Relaxed structures: Cmcm ScGe2(010) on P-3m1 CaMg2N2(10-11)

8 cells of ScGe2(010) on 5 of CaMg2N2(10-11), with [201] along [1-10-1]; the film is strained by +2.6% and −0.6% in the plane and −0.7% along its normal. The learned potential PET-MAD placed the film on the substrate, for up to three pairs of terminations. DFT then relaxed up to 6 Å on each side of the interface, with the rest of the substrate held and the rest of the film rigid, and the same atoms of each slab alone.

The interface (35 Ca, 64 Ge, 70 Mg, 70 N and 32 Sc atoms), relaxed in r2SCAN+rVV10:
271
Lattice="-5.2847 -6.768 0 12.331 -6.768 0 0 0 46.08" pbc="T T F"
Mg 3.519 -11.191 6.712
Mg 7.043 -11.191 6.712
Mg -1.765 -4.423 6.712
Mg 1.758 -4.423 6.712
Mg 5.281 -4.423 6.712
N 1.759 -10.236 7.247
N 5.282 -10.236 7.247
N 8.806 -10.236 7.247
N -0.002 -3.468 7.247
N 3.521 -3.468 7.247
Ca 0.004 -8.189 7.35
Ca 3.527 -8.189 7.35
Ca 7.051 -8.189 7.35
Ca 10.574 -8.189 7.35
Ca 1.766 -1.421 7.35
N 7.043 -13.154 7.683
N -1.765 -6.386 7.683
N 1.759 -6.386 7.683
N 5.282 -6.386 7.683
N 8.805 -6.386 7.683
Mg 5.281 -12.214 8.341
Mg -3.527 -5.447 8.341
Mg -0.004 -5.447 8.341
Mg 3.519 -5.447 8.341
Mg 7.043 -5.447 8.341
Mg 1.762 -9.741 9.296
Mg 5.285 -9.741 9.296
Mg 8.808 -9.741 9.296
Mg 0 -2.973 9.296
Mg 3.523 -2.973 9.296
N 0 -8.79 9.962
N 3.524 -8.79 9.962
N 7.047 -8.79 9.962
N 10.57 -8.79 9.962
N 1.762 -2.022 9.962
Ca -1.762 -6.901 10.164
Ca 1.761 -6.901 10.164
Ca 5.284 -6.901 10.164
Ca 8.807 -6.901 10.164
Ca -0.001 -0.133 10.164
N 5.284 -11.75 10.376
N -3.523 -4.982 10.376
N 0 -4.982 10.376
N 3.523 -4.982 10.376
N 7.046 -4.982 10.376
Mg 3.523 -10.79 10.996
Mg 7.046 -10.79 10.996
Mg -1.762 -4.022 10.996
Mg 1.761 -4.022 10.996
Mg 5.284 -4.022 10.996
Mg 0 -8.36 12.042
Mg 3.523 -8.36 12.042
Mg 7.046 -8.36 12.042
Mg 10.569 -8.36 12.042
Mg 1.762 -1.592 12.042
N -1.762 -7.404 12.698
N 1.762 -7.404 12.698
N 5.285 -7.404 12.698
N 8.808 -7.404 12.698
N 0 -0.635 12.698
Ca 5.285 -12.27 12.877
Ca -3.523 -5.502 12.877
Ca 0 -5.502 12.877
Ca 3.523 -5.502 12.877
Ca 7.046 -5.502 12.877
N 3.523 -10.368 13.056
N 7.046 -10.368 13.056
N -1.762 -3.6 13.056
N 1.762 -3.601 13.056
N 5.285 -3.6 13.056
Mg 1.762 -9.412 13.713
Mg 5.285 -9.412 13.713
Mg 8.808 -9.412 13.713
Mg 0 -2.644 13.713
Mg 3.523 -2.644 13.713
Mg -1.762 -6.985 14.766
Mg 1.762 -6.985 14.766
Mg 5.285 -6.985 14.766
Mg 8.808 -6.985 14.766
Mg 0 -0.217 14.766
N -3.523 -6.028 15.422
N 0 -6.028 15.422
N 3.523 -6.028 15.422
N 7.046 -6.028 15.422
N 10.569 -6.028 15.422
Ca 3.523 -10.895 15.601
Ca 7.046 -10.895 15.601
Ca -1.762 -4.127 15.601
Ca 1.762 -4.127 15.601
Ca 5.285 -4.127 15.601
N 1.762 -8.993 15.78
N 5.285 -8.993 15.78
N 8.808 -8.993 15.78
N 0 -2.225 15.78
N 3.523 -2.225 15.78
Mg 0 -8.036 16.436
Mg 3.523 -8.036 16.436
Mg 7.046 -8.036 16.436
Mg 10.569 -8.036 16.436
Mg 1.762 -1.268 16.436
Mg 5.285 -12.377 17.489
Mg -3.523 -5.609 17.489
Mg 0 -5.609 17.489
Mg 3.523 -5.609 17.489
Mg 7.046 -5.609 17.489
N 3.523 -11.421 18.145
N 7.046 -11.421 18.145
N -1.762 -4.652 18.145
N 1.762 -4.652 18.145
N 5.285 -4.652 18.145
Ca 1.762 -9.519 18.324
Ca 5.285 -9.519 18.324
Ca 8.808 -9.519 18.324
Ca 0 -2.751 18.324
Ca 3.523 -2.751 18.324
N -3.523 -7.617 18.503
N 0 -7.617 18.503
N 3.523 -7.617 18.503
N 7.046 -7.617 18.503
N 10.569 -7.617 18.503
Mg 7.046 -13.429 19.16
Mg -1.762 -6.661 19.16
Mg 1.762 -6.661 19.16
Mg 5.285 -6.661 19.16
Mg 8.808 -6.661 19.16
Mg 3.517 -11.011 20.22
Mg 7.053 -10.998 20.197
Mg -1.757 -4.241 20.225
Mg 1.753 -4.242 20.233
Mg 5.282 -4.235 20.226
N 5.282 -10.036 20.774
N 8.812 -10.028 20.772
N 3.516 -3.27 20.796
N 1.761 -10.082 20.9
N -0.002 -3.315 20.942
Ca 3.512 -8.133 21.035
Ca 7.041 -8.086 21.007
Ca 10.583 -8.137 21.039
Ca 1.747 -1.351 21.047
Ca 0 -8.089 21.061
N 7.05 -13.028 21.213
N -1.743 -6.238 21.247
N 1.742 -6.236 21.268
N 5.285 -6.239 21.254
N 8.801 -6.243 21.252
Mg 5.298 -12.092 21.879
Mg -3.517 -5.343 21.894
Mg -0.014 -5.301 21.949
Mg 3.517 -5.327 21.922
Mg 7.044 -5.315 21.934
Mg 5.322 -9.608 22.773
Mg 8.718 -9.615 22.771
Mg 3.529 -2.828 22.788
Mg 1.743 -9.561 22.913
Mg 0.016 -2.756 22.973
N 7.029 -8.588 23.426
N -0.015 -8.611 23.493
N 3.531 -8.617 23.457
N 10.527 -8.645 23.466
N 1.792 -1.84 23.493
N 5.298 -11.504 23.864
Ca 5.22 -6.956 23.929
Ca 8.921 -6.933 23.885
N -3.602 -4.752 23.854
N 3.517 -4.728 23.914
Ca 7.078 -13.477 23.996
Ca 1.818 -6.874 24.02
Ca -1.84 -6.978 24.069
N 7.053 -4.692 24.108
N -0.016 -4.654 24.278
Mg -1.997 -3.684 24.55
Mg 7.02 -10.507 24.58
Mg 3.716 -10.386 24.609
Mg 1.956 -3.596 24.719
Mg 5.117 -3.62 24.691
Ge 7.136 -5.303 25.874
Ge -0.106 -4.89 26.161
Ge 10.764 -7.843 26.834
Ge 6.411 -12.191 27.018
Ge 4.794 -8.812 26.993
Ge 2.791 -5.46 26.994
Ge 8.357 -7.241 27.076
Ge 5.224 -6.306 27.129
Ge 3.77 -2.748 27.078
Ge 1.394 -1.929 27.076
Ge 7.309 -9.617 27.218
Ge 2.024 -7.809 27.178
Ge -0.465 -7.195 27.152
Ge -3.398 -6.216 27.193
Ge -2.414 -3.724 27.216
Ge 3.772 -11.244 27.304
Sc -0.594 -2.755 29.105
Sc 6.46 -7.867 29.236
Sc 4.631 -4.476 29.196
Sc 8.239 -11.252 29.332
Sc 2.983 -9.487 29.304
Sc -2.298 -7.859 29.327
Sc 9.963 -6.163 29.266
Sc 1.18 -6.197 29.381
Ge -1.428 -5.299 29.912
Ge 7.316 -5.295 29.932
Ge 2.033 -3.633 29.897
Ge 0.297 -0.258 29.926
Ge 5.59 -10.405 29.986
Ge 0.319 -8.751 29.967
Ge 9.123 -8.715 29.982
Ge 3.827 -6.998 30.014
Ge 6.467 -12.095 31.647
Ge 4.705 -8.711 31.647
Ge -0.579 -7.019 31.647
Ge 8.228 -7.019 31.647
Ge 2.944 -5.327 31.647
Ge -2.341 -3.635 31.647
Ge 6.467 -3.635 31.647
Ge 1.182 -1.943 31.647
Sc 3.825 -11.25 32.322
Sc 7.348 -9.558 32.322
Sc 2.063 -7.866 32.322
Sc 10.871 -7.866 32.322
Sc -3.222 -6.174 32.322
Sc 5.586 -6.174 32.322
Sc 0.301 -4.482 32.322
Sc 3.825 -2.79 32.322
Ge 8.221 -11.255 34.534
Ge 5.593 -10.409 34.503
Ge 2.936 -9.563 34.534
Ge 0.309 -8.716 34.503
Ge 9.116 -8.716 34.503
Ge -2.349 -7.871 34.534
Ge 6.459 -7.871 34.534
Ge 3.832 -7.024 34.503
Ge 1.175 -6.179 34.534
Ge 9.982 -6.179 34.534
Ge -1.453 -5.333 34.503
Ge 7.355 -5.332 34.503
Ge 4.698 -4.487 34.534
Ge 2.07 -3.64 34.503
Ge -0.587 -2.795 34.534
Ge 0.308 -0.257 34.503
Sc 6.462 -12.099 36.681
Sc 4.701 -8.715 36.681
Sc -0.584 -7.023 36.681
Sc 8.224 -7.023 36.681
Sc 2.939 -5.331 36.681
Sc -2.345 -3.639 36.681
Sc 6.462 -3.639 36.681
Sc 1.178 -1.947 36.681
Ge 3.821 -11.253 37.397
Ge 7.344 -9.561 37.397
Ge 2.059 -7.869 37.397
Ge 10.867 -7.869 37.397
Ge -3.225 -6.177 37.397
Ge 5.583 -6.177 37.397
Ge 0.298 -4.485 37.397
Ge 3.821 -2.793 37.397
Ge 8.225 -11.25 39.235
Ge 2.94 -9.558 39.235
Ge -2.344 -7.866 39.235
Ge 6.463 -7.866 39.235
Ge 1.179 -6.174 39.235
Ge 9.987 -6.174 39.235
Ge 4.702 -4.482 39.235
Ge -0.583 -2.79 39.235
Sc 5.582 -10.403 39.433
Sc 0.297 -8.711 39.433
Sc 9.105 -8.711 39.433
Sc 3.82 -7.019 39.433
Sc -1.465 -5.327 39.433
Sc 7.343 -5.327 39.433
Sc 2.058 -3.635 39.433
Sc 0.297 -0.251 39.433

The strained slab of Cmcm ScGe2(010) alone (64 Ge and 32 Sc atoms), relaxed in r2SCAN+rVV10:
96
Lattice="-5.2847 -6.768 0 12.331 -6.768 0 0 0 25.6" pbc="T T F"
Ge 6.463 -12.083 6.611
Ge 3.785 -11.238 6.641
Ge 4.668 -8.709 6.617
Ge 10.866 -7.881 6.646
Ge -0.582 -7.008 6.606
Ge 8.186 -7.02 6.602
Ge 2.911 -5.328 6.63
Ge -2.388 -3.636 6.637
Ge 6.426 -3.636 6.606
Ge 3.812 -2.804 6.636
Ge 1.122 -1.949 6.594
Ge 7.321 -9.562 6.678
Ge 2.021 -7.853 6.669
Ge 5.576 -6.179 6.666
Ge -3.273 -6.145 6.655
Ge 0.285 -4.488 6.68
Sc 2.909 -9.555 8.826
Sc -2.372 -7.865 8.793
Sc 6.437 -7.869 8.836
Sc 9.963 -6.175 8.803
Sc 4.677 -4.485 8.831
Sc -0.611 -2.793 8.837
Sc 8.197 -11.246 8.857
Sc 1.154 -6.174 8.851
Ge 5.552 -10.405 9.445
Ge 0.268 -8.712 9.445
Ge 9.08 -8.709 9.445
Ge 3.795 -7.021 9.445
Ge -1.492 -5.331 9.445
Ge 7.32 -5.329 9.444
Ge 2.034 -3.633 9.445
Ge 0.272 -0.254 9.444
Ge 6.437 -12.096 11.166
Ge 4.675 -8.712 11.166
Ge -0.61 -7.02 11.166
Ge 8.198 -7.02 11.166
Ge 2.913 -5.328 11.166
Ge -2.371 -3.636 11.166
Ge 6.437 -3.636 11.166
Ge 1.152 -1.944 11.166
Sc 3.794 -11.25 11.842
Sc 7.317 -9.558 11.842
Sc 2.033 -7.866 11.842
Sc 10.841 -7.866 11.842
Sc -3.252 -6.174 11.842
Sc 5.556 -6.174 11.842
Sc 0.271 -4.482 11.842
Sc 3.794 -2.79 11.842
Ge 5.563 -10.409 14.023
Ge 0.278 -8.717 14.023
Ge 9.086 -8.717 14.023
Ge 3.801 -7.025 14.023
Ge -1.483 -5.333 14.023
Ge 7.325 -5.333 14.023
Ge 2.04 -3.641 14.023
Ge 0.278 -0.257 14.023
Ge 8.191 -11.256 14.054
Ge 2.906 -9.564 14.054
Ge -2.379 -7.872 14.054
Ge 6.429 -7.872 14.054
Ge 1.144 -6.18 14.054
Ge 9.952 -6.18 14.054
Ge 4.667 -4.488 14.054
Ge -0.617 -2.796 14.054
Sc 6.432 -12.1 16.2
Sc 4.671 -8.716 16.2
Sc -0.614 -7.024 16.2
Sc 8.194 -7.024 16.2
Sc 2.909 -5.332 16.2
Sc -2.376 -3.64 16.2
Sc 6.432 -3.64 16.2
Sc 1.147 -1.948 16.2
Ge 3.791 -11.254 16.916
Ge 7.314 -9.562 16.916
Ge 2.029 -7.87 16.916
Ge 10.837 -7.87 16.916
Ge -3.256 -6.178 16.916
Ge 5.552 -6.178 16.916
Ge 0.267 -4.486 16.916
Ge 3.791 -2.794 16.916
Ge 8.195 -11.25 18.755
Ge 2.91 -9.558 18.755
Ge -2.375 -7.866 18.755
Ge 6.433 -7.866 18.755
Ge 1.148 -6.174 18.755
Ge 9.956 -6.174 18.755
Ge 4.672 -4.482 18.755
Ge -0.613 -2.79 18.755
Sc 5.551 -10.404 18.952
Sc 0.267 -8.712 18.952
Sc 9.075 -8.712 18.952
Sc 3.79 -7.02 18.952
Sc -1.495 -5.328 18.952
Sc 7.313 -5.328 18.952
Sc 2.028 -3.636 18.952
Sc 0.267 -0.252 18.952

The interface (35 Ca, 64 Ge, 70 Mg, 70 N and 32 Sc atoms), relaxed in r2SCAN+rVV10:
271
Lattice="-5.2847 -6.768 0 12.331 -6.768 0 0 0 46.08" pbc="T T F"
Mg 3.519 -11.191 6.892
Mg 7.043 -11.191 6.892
Mg -1.765 -4.423 6.892
Mg 1.758 -4.423 6.892
Mg 5.281 -4.423 6.892
N 1.759 -10.236 7.428
N 5.282 -10.236 7.428
N 8.806 -10.236 7.428
N -0.002 -3.468 7.428
N 3.521 -3.468 7.428
Ca 0.004 -8.189 7.531
Ca 3.527 -8.189 7.531
Ca 7.051 -8.189 7.531
Ca 10.574 -8.189 7.531
Ca 1.766 -1.421 7.531
N 7.043 -13.154 7.863
N -1.765 -6.386 7.863
N 1.759 -6.386 7.863
N 5.282 -6.386 7.863
N 8.805 -6.386 7.863
Mg 5.281 -12.214 8.522
Mg -3.527 -5.447 8.522
Mg -0.004 -5.447 8.522
Mg 3.519 -5.447 8.522
Mg 7.043 -5.447 8.522
Mg 1.762 -9.741 9.477
Mg 5.285 -9.741 9.477
Mg 8.808 -9.741 9.477
Mg 0 -2.973 9.477
Mg 3.523 -2.973 9.477
N 0 -8.79 10.143
N 3.524 -8.79 10.143
N 7.047 -8.79 10.143
N 10.57 -8.79 10.143
N 1.762 -2.022 10.143
Ca -1.762 -6.901 10.345
Ca 1.761 -6.901 10.345
Ca 5.284 -6.901 10.345
Ca 8.807 -6.901 10.345
Ca -0.001 -0.133 10.345
N 5.284 -11.75 10.557
N -3.523 -4.982 10.557
N 0 -4.982 10.557
N 3.523 -4.982 10.557
N 7.046 -4.982 10.557
Mg 3.523 -10.79 11.177
Mg 7.046 -10.79 11.177
Mg -1.762 -4.022 11.177
Mg 1.761 -4.022 11.177
Mg 5.284 -4.022 11.177
Mg 0 -8.36 12.223
Mg 3.523 -8.36 12.223
Mg 7.046 -8.36 12.223
Mg 10.569 -8.36 12.223
Mg 1.762 -1.592 12.223
N -1.762 -7.404 12.879
N 1.762 -7.404 12.879
N 5.285 -7.404 12.879
N 8.808 -7.404 12.879
N 0 -0.635 12.879
Ca 5.285 -12.27 13.058
Ca -3.523 -5.502 13.058
Ca 0 -5.502 13.058
Ca 3.523 -5.502 13.058
Ca 7.046 -5.502 13.058
N 3.523 -10.368 13.237
N 7.046 -10.368 13.237
N -1.762 -3.6 13.237
N 1.762 -3.601 13.237
N 5.285 -3.6 13.237
Mg 1.762 -9.412 13.893
Mg 5.285 -9.412 13.893
Mg 8.808 -9.412 13.893
Mg 0 -2.644 13.893
Mg 3.523 -2.644 13.893
Mg -1.762 -6.985 14.947
Mg 1.762 -6.985 14.947
Mg 5.285 -6.985 14.947
Mg 8.808 -6.985 14.947
Mg 0 -0.217 14.947
N -3.523 -6.028 15.603
N 0 -6.028 15.603
N 3.523 -6.028 15.603
N 7.046 -6.028 15.603
N 10.569 -6.028 15.603
Ca 3.523 -10.895 15.782
Ca 7.046 -10.895 15.782
Ca -1.762 -4.127 15.782
Ca 1.762 -4.127 15.782
Ca 5.285 -4.127 15.782
N 1.762 -8.993 15.961
N 5.285 -8.993 15.961
N 8.808 -8.993 15.961
N 0 -2.225 15.961
N 3.523 -2.225 15.961
Mg 0 -8.036 16.617
Mg 3.523 -8.036 16.617
Mg 7.046 -8.036 16.617
Mg 10.569 -8.036 16.617
Mg 1.762 -1.268 16.617
Mg 5.285 -12.377 17.67
Mg -3.523 -5.609 17.67
Mg 0 -5.609 17.67
Mg 3.523 -5.609 17.67
Mg 7.046 -5.609 17.67
N 3.523 -11.421 18.326
N 7.046 -11.421 18.326
N -1.762 -4.652 18.326
N 1.762 -4.652 18.326
N 5.285 -4.652 18.326
Ca 1.762 -9.519 18.505
Ca 5.285 -9.519 18.505
Ca 8.808 -9.519 18.505
Ca 0 -2.751 18.505
Ca 3.523 -2.751 18.505
N -3.523 -7.617 18.684
N 0 -7.617 18.684
N 3.523 -7.617 18.684
N 7.046 -7.617 18.684
N 10.569 -7.617 18.684
Mg 7.046 -13.429 19.34
Mg -1.762 -6.661 19.34
Mg 1.762 -6.661 19.34
Mg 5.285 -6.661 19.34
Mg 8.808 -6.661 19.34
Mg 3.474 -10.982 20.339
Mg 7.119 -10.982 20.366
Mg 5.23 -4.231 20.417
Mg -1.735 -4.278 20.471
Mg 1.748 -4.277 20.528
N 5.3 -10.08 20.804
N 1.732 -10.076 21.006
N 8.861 -10.033 21.057
Ca 3.509 -8.112 21.148
Ca 7.024 -8.058 21.141
Ca 10.67 -8.203 21.187
N 3.491 -3.286 21.172
Ca 1.758 -1.4 21.231
Ca -0.014 -8.099 21.322
N 0.003 -3.255 21.256
N 7.054 -13.089 21.395
N 8.755 -6.266 21.392
N 5.305 -6.237 21.402
N -1.773 -6.254 21.474
N 1.747 -6.228 21.516
Mg 5.263 -12.098 21.828
Mg 7.015 -5.275 22.055
Mg 3.582 -5.401 22.23
Mg -3.547 -5.34 22.192
Mg -0.049 -5.26 22.304
Mg 5.332 -9.668 22.757
Mg 1.85 -9.659 23.028
Mg 8.768 -9.278 22.967
Mg 3.559 -2.889 23.235
N 3.634 -8.628 23.407
N 6.972 -8.725 23.557
Mg -0.019 -2.818 23.638
N 5.277 -11.508 23.74
N 0.081 -8.688 23.733
Ca 12.009 -6.691 23.948
Ca 8.772 -6.422 24.014
N 10.387 -8.608 24.069
Ca 2.01 -7.175 24.112
Ca 5.394 -7.114 24.093
Ca -1.731 -6.894 24.295
N -3.751 -5.261 24.282
N 7.285 -4.586 24.334
N 3.721 -5.184 24.399
N -0.307 -4.752 24.449
N 1.972 -2.309 24.413
Mg 7.002 -10.655 24.555
Mg 3.854 -10.261 24.655
Mg -2.27 -3.938 24.731
Mg 1.772 -4.402 24.846
Mg 5.42 -3.786 24.83
Ge 5.281 -12.099 26.329
Sc 9.922 -7.992 26.35
Sc -4.292 -5.899 26.641
Sc 4.122 -5.858 26.629
Sc 2.499 -2.391 26.575
Sc 7.693 -4.456 26.695
Sc -0.667 -4.403 26.816
Ge 3.375 -8.555 27.012
Sc 5.973 -9.508 27.124
Sc 0.762 -7.705 27.09
Ge 6.927 -6.962 27.097
Ge 8.814 -10.22 27.266
Ge -1.79 -6.806 27.34
Ge 0.022 -1.747 27.298
Ge 5.116 -3.443 27.42
Ge 1.748 -5.098 27.457
Ge 11.308 -6.685 28.627
Ge 6.074 -5.248 28.946
Ge 7.885 -8.52 28.959
Ge -2.671 -5.078 29.038
Ge 4.267 -10.257 29.104
Ge 2.603 -6.887 29.1
Ge 0.848 -3.375 29.149
Ge -0.999 -8.508 29.193
Sc 1.686 -9.442 29.642
Sc -3.635 -7.595 29.648
Sc 8.755 -6.03 29.62
Sc -1.794 -2.517 29.632
Sc 6.991 -11.11 29.674
Sc 5.178 -7.693 29.65
Sc -0.055 -5.945 29.669
Sc 3.453 -4.3 29.676
Ge 5.222 -11.907 31.811
Ge 2.565 -11.062 31.842
Ge 8.745 -10.215 31.811
Ge 6.088 -9.37 31.842
Ge 3.461 -8.523 31.811
Ge 0.804 -7.678 31.842
Ge 9.611 -7.678 31.842
Ge -1.824 -6.831 31.811
Ge 6.984 -6.831 31.811
Ge -4.481 -5.986 31.842
Ge 4.327 -5.986 31.842
Ge 1.699 -5.139 31.811
Ge -0.958 -4.294 31.842
Ge 5.222 -3.447 31.811
Ge 2.565 -2.602 31.842
Ge -0.063 -1.755 31.811
Sc 4.331 -10.212 34.023
Sc -0.953 -8.52 34.023
Sc 7.855 -8.52 34.023
Sc 2.57 -6.828 34.023
Sc 11.378 -6.828 34.023
Sc -2.715 -5.136 34.023
Sc 6.093 -5.136 34.023
Sc 0.808 -3.444 34.023
Ge 6.974 -11.058 34.696
Ge 1.689 -9.366 34.696
Ge -3.596 -7.674 34.696
Ge 5.212 -7.674 34.696
Ge -0.073 -5.982 34.696
Ge 8.735 -5.982 34.696
Ge 3.451 -4.29 34.696
Ge -1.834 -2.598 34.696
Ge 2.574 -11.054 36.424
Ge 6.097 -9.362 36.424
Ge 0.812 -7.67 36.424
Ge 9.62 -7.67 36.424
Ge -4.473 -5.978 36.424
Ge 4.335 -5.978 36.424
Ge -0.95 -4.286 36.424
Ge 2.574 -2.594 36.424
Sc 5.214 -11.9 36.96
Sc 8.737 -10.209 36.96
Sc 3.453 -8.517 36.96
Sc -1.832 -6.824 36.96
Sc 6.976 -6.825 36.96
Sc 1.691 -5.133 36.96
Sc 5.214 -3.441 36.96
Sc -0.071 -1.748 36.96
Ge 6.981 -11.062 39.21
Ge 4.319 -10.206 39.216
Ge 1.696 -9.37 39.21
Ge -0.966 -8.514 39.216
Ge 7.842 -8.514 39.216
Ge -3.588 -7.678 39.21
Ge 5.219 -7.678 39.21
Ge 2.557 -6.822 39.216
Ge 11.365 -6.822 39.216
Ge -0.065 -5.987 39.21
Ge 8.743 -5.987 39.21
Ge -2.727 -5.13 39.216
Ge 6.081 -5.13 39.216
Ge 3.458 -4.295 39.21
Ge 0.796 -3.438 39.216
Ge -1.827 -2.603 39.21

The strained slab of Cmcm ScGe2(010) alone (64 Ge and 32 Sc atoms), relaxed in r2SCAN+rVV10:
96
Lattice="-5.2847 -6.768 0 12.331 -6.768 0 0 0 25.6" pbc="T T F"
Sc 2.582 -11.082 6.69
Sc 6.105 -9.39 6.691
Sc 0.82 -7.698 6.69
Sc 9.628 -7.698 6.691
Sc -4.465 -6.006 6.691
Sc 4.343 -6.006 6.69
Sc -0.942 -4.314 6.69
Sc 2.582 -2.622 6.69
Ge 5.224 -11.928 6.939
Ge 8.747 -10.236 6.939
Ge 3.463 -8.544 6.939
Ge -1.822 -6.852 6.939
Ge 6.986 -6.852 6.939
Ge 1.701 -5.16 6.939
Ge 5.224 -3.468 6.939
Ge -0.06 -1.776 6.939
Ge 4.343 -10.236 8.788
Ge -0.941 -8.544 8.787
Ge 7.867 -8.544 8.787
Ge 2.582 -6.852 8.787
Ge 11.39 -6.852 8.788
Ge -2.703 -5.16 8.787
Ge 6.105 -5.16 8.787
Ge 0.82 -3.468 8.788
Sc 6.986 -11.081 9.395
Sc 1.701 -9.389 9.395
Sc -3.584 -7.698 9.395
Sc 5.224 -7.697 9.395
Sc -0.061 -6.005 9.395
Sc 8.747 -6.005 9.395
Sc 3.463 -4.314 9.395
Sc -1.822 -2.622 9.395
Ge 5.232 -11.931 11.549
Ge 8.755 -10.239 11.549
Ge 3.47 -8.547 11.549
Ge -1.815 -6.855 11.549
Ge 6.993 -6.855 11.549
Ge 1.709 -5.163 11.549
Ge 5.232 -3.471 11.549
Ge -0.053 -1.779 11.549
Ge 6.098 -9.393 11.58
Ge 0.813 -7.702 11.58
Ge 9.621 -7.702 11.58
Ge -4.472 -6.01 11.58
Ge 4.336 -6.01 11.58
Ge -0.948 -4.317 11.58
Ge 7.859 -4.317 11.58
Ge 2.575 -2.626 11.58
Sc 4.341 -10.236 13.761
Sc -0.944 -8.544 13.761
Sc 7.864 -8.544 13.761
Sc 2.579 -6.852 13.761
Sc 11.387 -6.852 13.761
Sc -2.705 -5.16 13.761
Sc 6.103 -5.16 13.761
Sc 0.818 -3.468 13.761
Ge 6.983 -11.082 14.434
Ge 1.699 -9.39 14.434
Ge -3.586 -7.698 14.434
Ge 5.222 -7.698 14.434
Ge -0.063 -6.006 14.434
Ge 8.745 -6.006 14.434
Ge 3.46 -4.314 14.434
Ge -1.824 -2.622 14.434
Ge 2.583 -11.078 16.162
Ge 6.106 -9.386 16.162
Ge 0.822 -7.694 16.162
Ge 9.63 -7.694 16.162
Ge -4.463 -6.002 16.162
Ge 4.345 -6.002 16.162
Ge -0.94 -4.31 16.162
Ge 2.583 -2.618 16.162
Sc 5.224 -11.924 16.698
Sc 8.747 -10.232 16.698
Sc 3.462 -8.54 16.698
Sc -1.823 -6.848 16.698
Sc 6.985 -6.848 16.698
Sc 1.701 -5.156 16.698
Sc 5.224 -3.464 16.698
Sc -0.061 -1.772 16.698
Ge 6.991 -11.086 18.948
Ge 1.706 -9.394 18.948
Ge -3.579 -7.702 18.948
Ge 5.229 -7.702 18.948
Ge -0.056 -6.01 18.948
Ge 8.752 -6.01 18.948
Ge 3.468 -4.318 18.948
Ge -1.817 -2.626 18.948
Ge 4.329 -10.229 18.954
Ge -0.956 -8.537 18.954
Ge 7.852 -8.537 18.954
Ge 2.567 -6.845 18.954
Ge 11.375 -6.845 18.954
Ge -2.718 -5.153 18.954
Ge 6.09 -5.153 18.954
Ge 0.805 -3.461 18.954
